Relaxed structures: Fddd TiSi2(111) on Fm-3m NbN(100)

4 cells of TiSi2(111) on 9 of NbN(100), with [1-21] along [011]; the film is strained by +1.8% and −4.7% in the plane and +0.5% along its normal. The learned potential PET-MAD placed the film on the substrate, for up to three pairs of terminations. DFT then relaxed up to 6 Å on each side of the interface, with the rest of the substrate held and the rest of the film rigid, and the same atoms of each slab alone.

The strained slab of Fddd TiSi2(111) alone (64 Si and 32 Ti atoms), relaxed in r2SCAN+rVV10:
96
Lattice="-9.3429 0 0 -3.1143 -9.3429 0 0 0 28" pbc="T T F"
Si -3.948 -7.199 6.955
Si -7.841 -4.862 6.955
Si -2.391 -2.527 6.955
Si -6.284 -0.191 6.955
Si -7.317 -8.552 7.606
Si -11.21 -6.216 7.606
Si -5.759 -3.88 7.606
Si -9.653 -1.545 7.606
Ti -11.514 -8.759 7.975
Ti -6.064 -6.423 7.975
Ti -9.957 -4.087 7.975
Ti -4.506 -1.751 7.975
Ti -5.133 -9.238 8.752
Ti -9.026 -6.902 8.752
Ti -3.576 -4.566 8.752
Ti -7.469 -2.231 8.752
Si -3.806 -7.085 9.324
Si -7.699 -4.749 9.324
Si -2.249 -2.413 9.324
Si -6.142 -0.078 9.324
Si -6.759 -7.585 10.134
Si -10.652 -5.249 10.134
Si -5.202 -2.913 10.134
Si -9.094 -0.578 10.134
Si -10.914 -7.707 10.379
Si -5.464 -5.371 10.379
Si -9.357 -3.036 10.379
Si -3.907 -0.7 10.379
Si -4.562 -8.231 11.349
Si -8.455 -5.896 11.349
Si -3.005 -3.56 11.349
Si -6.898 -1.224 11.349
Ti -8.627 -8.416 11.675
Ti -3.176 -6.081 11.675
Ti -7.069 -3.745 11.675
Ti -1.619 -1.409 11.675
Ti -11.594 -8.84 12.595
Ti -6.144 -6.504 12.595
Ti -10.037 -4.169 12.595
Ti -4.587 -1.833 12.595
Si -6.319 -9.034 12.937
Si -10.212 -6.699 12.937
Si -4.762 -4.363 12.937
Si -8.655 -2.027 12.937
Si -3.852 -7.185 13.883
Si -7.745 -4.849 13.883
Si -2.295 -2.514 13.883
Si -6.188 -0.178 13.883
Si -8.034 -7.331 14.122
Si -2.584 -4.995 14.122
Si -6.477 -2.66 14.122
Si -1.027 -0.324 14.122
Si -11.017 -7.814 15.065
Si -5.567 -5.479 15.065
Si -9.46 -3.143 15.065
Si -4.01 -0.807 15.065
Ti -5.742 -8.007 15.409
Ti -9.635 -5.671 15.409
Ti -4.185 -3.336 15.409
Ti -8.078 -1 15.409
Ti -8.707 -8.446 16.302
Ti -3.257 -6.11 16.302
Ti -7.15 -3.775 16.302
Ti -1.7 -1.439 16.302
Si -3.413 -8.622 16.632
Si -7.306 -6.287 16.632
Si -1.856 -3.951 16.632
Si -5.749 -1.615 16.632
Si -6.436 -9.162 17.617
Si -10.329 -6.826 17.617
Si -4.879 -4.491 17.617
Si -8.772 -2.155 17.617
Si -10.593 -9.301 17.843
Si -5.143 -6.966 17.843
Si -9.036 -4.63 17.843
Si -3.586 -2.294 17.843
Si -8.116 -7.447 18.631
Si -2.666 -5.112 18.631
Si -6.558 -2.776 18.631
Si -1.108 -0.44 18.631
Ti -2.868 -7.656 19.206
Ti -6.761 -5.321 19.206
Ti -1.311 -2.985 19.206
Ti -5.204 -0.649 19.206
Ti -5.829 -8.096 20.006
Ti -9.722 -5.76 20.006
Ti -4.272 -3.424 20.006
Ti -8.165 -1.089 20.006
Si -10.014 -8.297 20.359
Si -4.564 -5.962 20.359
Si -8.457 -3.626 20.359
Si -3.007 -1.29 20.359
Si -7.951 -7.287 20.999
Si -2.501 -4.951 20.999
Si -6.394 -2.615 20.999
Si -0.944 -0.28 20.999
